Relaxed surfaces of ZrNbRh6 (P63/mmc)

Miller indices refer to the conventional cell with roughly a = 5.6 Å, c = 9.0 Å. A slab's termination, or an adsorbate's site, needn't be the most stable one. Unless it was free, the lattice is the bulk crystal's, which may come from another functional.

A (0001) slab (2 Nb, 12 Rh and 2 Zr atoms), relaxed in RPBE with the first 8 atoms held:
16
Lattice="5.5965 0 0 -2.7982 4.8467 0 0 0 21.7943" pbc="T T F"
Nb 0 0 9.765
Rh 2.798 0 9.765
Rh -1.399 2.423 9.765
Rh 1.399 2.423 9.765
Rh 0 1.639 12.03
Zr 2.798 1.616 12.03
Rh -1.378 4.027 12.03
Rh 1.378 4.027 12.03
Zr 0 3.231 7.55
Rh 1.372 0.792 7.578
Rh 4.225 0.792 7.578
Rh 2.798 3.263 7.578
Nb 0 0 14.057
Rh 2.798 0 14.263
Rh -1.399 2.423 14.263
Rh 1.399 2.423 14.263

A (0001) slab (2 Nb, 12 Rh and 2 Zr atoms), relaxed in RPBE with the first 8 atoms held:
16
Lattice="5.5965 0 0 -2.7982 4.8467 0 0 0 21.7943" pbc="T T F"
Rh 1.372 0.792 6.328
Rh 4.225 0.792 6.328
Zr 0 3.231 6.3
Rh 2.798 3.263 6.328
Nb 0 0 8.515
Rh 2.798 0 8.515
Rh -1.399 2.423 8.515
Rh 1.399 2.423 8.515
Rh 0 1.66 10.774
Rh -1.361 4.017 10.774
Rh 1.361 4.017 10.774
Zr 2.798 1.616 10.886
Nb 0 0 12.793
Rh -1.39 2.429 13.045
Rh 1.39 2.429 13.045
Rh 0 4.836 13.045

A (0001) slab (2 Nb, 12 Rh and 2 Zr atoms), relaxed in RPBE with the first 8 atoms held:
16
Lattice="5.5965 0 0 -2.7982 4.8467 0 0 0 21.7943" pbc="T T F"
Rh 2.798 0 6.282
Rh -1.399 2.423 6.282
Rh 1.399 2.423 6.282
Nb 0 0 6.487
Rh 0 1.639 8.515
Zr 2.798 1.616 8.515
Rh -1.378 4.027 8.515
Rh 1.378 4.027 8.515
Nb 0 0 10.833
Rh -1.393 2.427 10.8
Rh 1.393 2.427 10.8
Rh 0 4.84 10.8
Rh 1.374 0.793 12.99
Rh 4.223 0.793 12.99
Zr 0 3.231 13.014
Rh 2.798 3.26 12.99

A (0001) slab with H added as an adsorbate (1 H, 2 Nb, 12 Rh and 2 Zr atoms), relaxed in RPBE with the first 8 atoms held:
17
Lattice="5.5965 0 0 -2.7982 4.8467 0 0 0 21.7943" pbc="T T F"
Rh 1.372 0.792 6.328
Rh 4.225 0.792 6.328
Zr 0 3.231 6.3
Rh 2.798 3.263 6.328
Nb 0 0 8.515
Rh 2.798 0 8.515
Rh -1.399 2.423 8.515
Rh 1.399 2.423 8.515
Rh 0 1.661 10.771
Rh -1.359 4.015 10.771
Rh 1.359 4.015 10.771
Zr 2.798 1.615 10.889
Nb 0 0 12.805
Rh -1.393 2.426 13.059
Rh 1.393 2.426 13.059
Rh 0 4.839 13.058
H 2.798 1.615 14.003

A (0001) slab with H added as an adsorbate (1 H, 2 Nb, 12 Rh and 2 Zr atoms), relaxed in RPBE with the first 8 atoms held:
17
Lattice="5.5965 0 0 -2.7982 4.8467 0 0 0 21.7943" pbc="T T F"
Rh 1.372 0.792 6.328
Rh 4.225 0.792 6.328
Zr 0 3.231 6.3
Rh 2.798 3.263 6.328
Nb 0 0 8.515
Rh 2.798 0 8.515
Rh -1.399 2.423 8.515
Rh 1.399 2.423 8.515
Rh -0.001 1.664 10.775
Rh -1.362 4.018 10.762
Rh 1.356 4.014 10.775
Zr 2.799 1.615 10.888
Nb 2.797 4.846 12.809
Rh 1.4 2.422 13.039
Rh -1.402 2.437 13.055
Rh -0.015 4.841 13.055
H 3.965 0.941 14.071

A (0001) slab with H added as an adsorbate (1 H, 2 Nb, 12 Rh and 2 Zr atoms), relaxed in RPBE with the first 8 atoms held:
17
Lattice="5.5965 0 0 -2.7982 4.8467 0 0 0 21.7943" pbc="T T F"
Rh 2.798 0 6.282
Rh -1.399 2.423 6.282
Rh 1.399 2.423 6.282
Nb 0 0 6.487
Rh 0 1.639 8.515
Zr 2.798 1.616 8.515
Rh -1.378 4.027 8.515
Rh 1.378 4.027 8.515
Rh -1.397 2.42 10.799
Rh 1.398 2.424 10.787
Nb -2.792 4.843 10.849
Rh 0.004 4.846 10.8
Rh 1.381 0.802 13.012
Rh 4.226 0.791 12.988
Zr 0.009 3.226 13.007
Rh 2.795 3.25 13.011
H -1.784 4.261 14.124
